Relaxed structures: C2/m Hf2Te(100) on P63/mmc Ru(10-11)

3 cells of Hf2Te(100) on 8 of Ru(10-11), with [001] along [10-1-2]; the film is strained by −3.0% and −3.6% in the plane and +2.3% along its normal. The learned potential PET-MAD placed the film on the substrate, for up to three pairs of terminations. DFT then relaxed up to 6 Å on each side of the interface, with the rest of the substrate held and the rest of the film rigid, and the same atoms of each slab alone.

The interface (48 Hf, 96 Ru and 24 Te atoms), relaxed in r2SCAN+rVV10:
168
Lattice="0 9.7305 0 -10.7966 0 0 0 0 40.32" pbc="T T F"
Ru -8.099 4.692 7.428
Ru -5.4 4.692 7.428
Ru -2.7 4.692 7.428
Ru -0.001 4.692 7.428
Ru -9.448 9.557 7.428
Ru -6.749 9.557 7.428
Ru -4.05 9.557 7.428
Ru -1.351 9.557 7.428
Ru -9.447 2.472 7.712
Ru -6.748 2.472 7.712
Ru -4.049 2.472 7.712
Ru -1.35 2.472 7.712
Ru -8.098 7.337 7.712
Ru -5.398 7.337 7.712
Ru -2.699 7.337 7.712
Ru 0 7.337 7.712
Ru -8.1 0.918 9.384
Ru -5.4 0.918 9.384
Ru -2.701 0.918 9.384
Ru -0.002 0.918 9.384
Ru -9.449 5.783 9.384
Ru -6.75 5.783 9.384
Ru -4.051 5.783 9.384
Ru -1.352 5.783 9.384
Ru -8.098 3.544 9.688
Ru -5.399 3.544 9.688
Ru -2.7 3.544 9.688
Ru 0 3.544 9.688
Ru -9.447 8.409 9.688
Ru -6.748 8.409 9.688
Ru -4.049 8.409 9.688
Ru -1.35 8.409 9.688
Ru -9.448 2.057 11.437
Ru -6.749 2.057 11.437
Ru -4.049 2.057 11.437
Ru -1.35 2.057 11.437
Ru -8.098 6.922 11.437
Ru -5.399 6.922 11.437
Ru -2.7 6.922 11.437
Ru -0.001 6.922 11.437
Ru -9.448 4.677 11.774
Ru -6.748 4.677 11.774
Ru -4.049 4.677 11.774
Ru -1.35 4.677 11.774
Ru -8.098 9.542 11.774
Ru -5.399 9.542 11.774
Ru -2.7 9.542 11.774
Ru 0 9.542 11.774
Ru -9.437 8.063 13.448
Ru -1.361 8.062 13.449
Ru -8.091 3.184 13.481
Ru -5.398 3.188 13.493
Ru -2.706 3.184 13.482
Ru -0.001 3.184 13.462
Ru -6.74 8.055 13.482
Ru -4.057 8.055 13.483
Ru -9.439 0.955 13.799
Ru -6.737 0.96 13.826
Ru -4.059 0.96 13.827
Ru -1.359 0.955 13.8
Ru -8.083 5.812 13.81
Ru -5.398 5.813 13.822
Ru -2.714 5.813 13.811
Ru -0.001 5.81 13.794
Ru 0 9.199 15.419
Ru -9.443 4.356 15.508
Ru -1.354 4.356 15.512
Ru -8.088 9.204 15.502
Ru -2.709 9.204 15.51
Ru -6.738 4.341 15.586
Ru -4.058 4.342 15.588
Ru -5.398 9.21 15.572
Ru -9.439 6.932 15.79
Ru -1.357 6.934 15.795
Ru -8.099 2.093 15.931
Ru -2.7 2.095 15.933
Ru 0.001 2.075 15.891
Ru -6.753 6.956 15.886
Ru -4.044 6.957 15.89
Ru -5.399 2.089 15.973
Ru -9.477 0.533 17.539
Ru -1.315 0.537 17.539
Ru -10.795 5.429 17.473
Ru -8.125 5.413 17.513
Ru -2.672 5.415 17.517
Ru -6.784 0.548 17.625
Ru -4.015 0.548 17.63
Ru -5.399 5.42 17.553
Ru -10.793 8.025 17.655
Ru -9.493 3.208 17.847
Ru -1.303 3.209 17.85
Ru -8.155 8.051 17.814
Ru -2.637 8.058 17.832
Ru -6.797 3.184 17.988
Ru -4.004 3.183 17.993
Ru -5.4 8.117 17.985
Hf -5.416 1.444 19.78
Hf -8.83 1.487 19.84
Hf -2.02 1.486 19.828
Te -9.009 6.529 19.908
Te -1.843 6.518 19.928
Te -5.421 6.419 20.037
Hf -0.035 8.876 19.995
Hf -7.142 8.726 20.124
Hf -3.698 8.721 20.132
Te -0.026 3.488 20.532
Te -7.164 3.577 20.724
Te -3.676 3.578 20.732
Hf -0.021 5.955 22.095
Hf -7.247 5.999 22.183
Hf -3.603 5.998 22.19
Hf -7.202 1.06 22.538
Hf -3.639 1.06 22.54
Hf -0.027 1.09 22.469
Hf -9.057 8.448 22.562
Hf -5.424 8.442 22.644
Hf -1.788 8.446 22.57
Hf -9.036 3.491 22.935
Hf -1.807 3.492 22.938
Hf -5.423 3.509 23.001
Te -9.044 5.958 24.412
Te -5.425 5.96 24.447
Te -1.799 5.958 24.414
Hf -9.022 0.648 25.089
Hf -5.423 0.648 25.089
Hf -1.824 0.648 25.089
Hf -7.222 8.053 25.093
Hf -3.623 8.053 25.093
Hf -0.024 8.053 25.093
Te -7.222 2.881 25.172
Te -3.623 2.881 25.172
Te -0.024 2.881 25.172
Te -7.221 6.609 27.708
Te -3.623 6.609 27.708
Te -0.024 6.609 27.708
Hf -7.223 1.438 27.789
Hf -3.624 1.438 27.789
Hf -0.025 1.438 27.789
Hf -9.022 8.842 27.794
Hf -5.423 8.842 27.794
Hf -1.824 8.842 27.794
Te -9.021 3.505 28.485
Te -5.423 3.505 28.485
Te -1.824 3.505 28.485
Hf -9.02 6.013 29.885
Hf -5.421 6.013 29.885
Hf -1.823 6.013 29.885
Hf -7.221 8.476 30.239
Hf -3.623 8.476 30.239
Hf -0.024 8.476 30.239
Hf -9.022 1.049 30.381
Hf -5.423 1.049 30.381
Hf -1.824 1.049 30.381
Hf -7.222 3.516 30.76
Hf -3.623 3.516 30.76
Hf -0.025 3.516 30.76
Te -7.223 5.996 32.166
Te -3.624 5.996 32.166
Te -0.025 5.996 32.166
Hf -9.023 8.162 32.615
Hf -5.424 8.162 32.615
Hf -1.825 8.162 32.615
Hf -7.225 0.704 32.825
Hf -3.626 0.704 32.825
Hf -0.027 0.704 32.825
Te -9.023 2.925 32.942
Te -5.424 2.925 32.942
Te -1.825 2.925 32.942

The strained slab of C2/m Hf2Te(100) alone (48 Hf and 24 Te atoms), relaxed in r2SCAN+rVV10:
72
Lattice="0 9.7305 0 -10.7966 0 0 0 0 26.88" pbc="T T F"
Te -9.017 6.694 6.902
Te -5.418 6.694 6.902
Te -1.82 6.694 6.902
Hf -9.018 1.461 7.242
Hf -5.419 1.461 7.242
Hf -1.82 1.461 7.242
Hf -7.218 8.9 7.202
Hf -3.619 8.9 7.202
Hf -0.02 8.9 7.202
Te -7.218 3.607 7.639
Te -3.619 3.607 7.639
Te -0.02 3.607 7.639
Hf -7.218 6.023 9.114
Hf -3.619 6.023 9.114
Hf -0.02 6.023 9.114
Hf -7.218 1.078 9.603
Hf -3.619 1.078 9.603
Hf -0.02 1.078 9.603
Hf -9.017 8.492 9.582
Hf -5.418 8.492 9.582
Hf -1.82 8.492 9.582
Hf -9.017 3.539 9.96
Hf -5.419 3.539 9.96
Hf -1.82 3.539 9.96
Te -9.017 6.009 11.379
Te -5.418 6.009 11.379
Te -1.82 6.009 11.379
Hf -9.018 0.683 12.113
Hf -5.419 0.683 12.113
Hf -1.82 0.683 12.113
Hf -7.218 8.088 12.117
Hf -3.619 8.088 12.117
Hf -0.02 8.088 12.117
Te -7.218 2.916 12.195
Te -3.619 2.916 12.195
Te -0.02 2.916 12.195
Te -7.218 6.644 14.731
Te -3.619 6.644 14.731
Te -0.02 6.644 14.731
Hf -7.219 1.473 14.812
Hf -3.62 1.473 14.812
Hf -0.021 1.473 14.812
Hf -9.018 8.877 14.817
Hf -5.419 8.877 14.817
Hf -1.82 8.877 14.817
Te -9.018 3.54 15.509
Te -5.419 3.54 15.509
Te -1.82 3.54 15.509
Hf -9.017 6.048 16.908
Hf -5.418 6.048 16.908
Hf -1.819 6.048 16.908
Hf -7.218 8.511 17.263
Hf -3.619 8.511 17.263
Hf -0.02 8.511 17.263
Hf -9.018 1.084 17.405
Hf -5.419 1.084 17.405
Hf -1.82 1.084 17.405
Hf -7.218 3.551 17.783
Hf -3.62 3.551 17.783
Hf -0.021 3.551 17.783
Te -7.219 6.031 19.189
Te -3.62 6.031 19.189
Te -0.022 6.031 19.189
Hf -9.019 8.197 19.639
Hf -5.42 8.197 19.639
Hf -1.821 8.197 19.639
Hf -7.221 0.739 19.848
Hf -3.623 0.739 19.848
Hf -0.024 0.739 19.848
Te -9.019 2.96 19.966
Te -5.42 2.96 19.966
Te -1.821 2.96 19.966
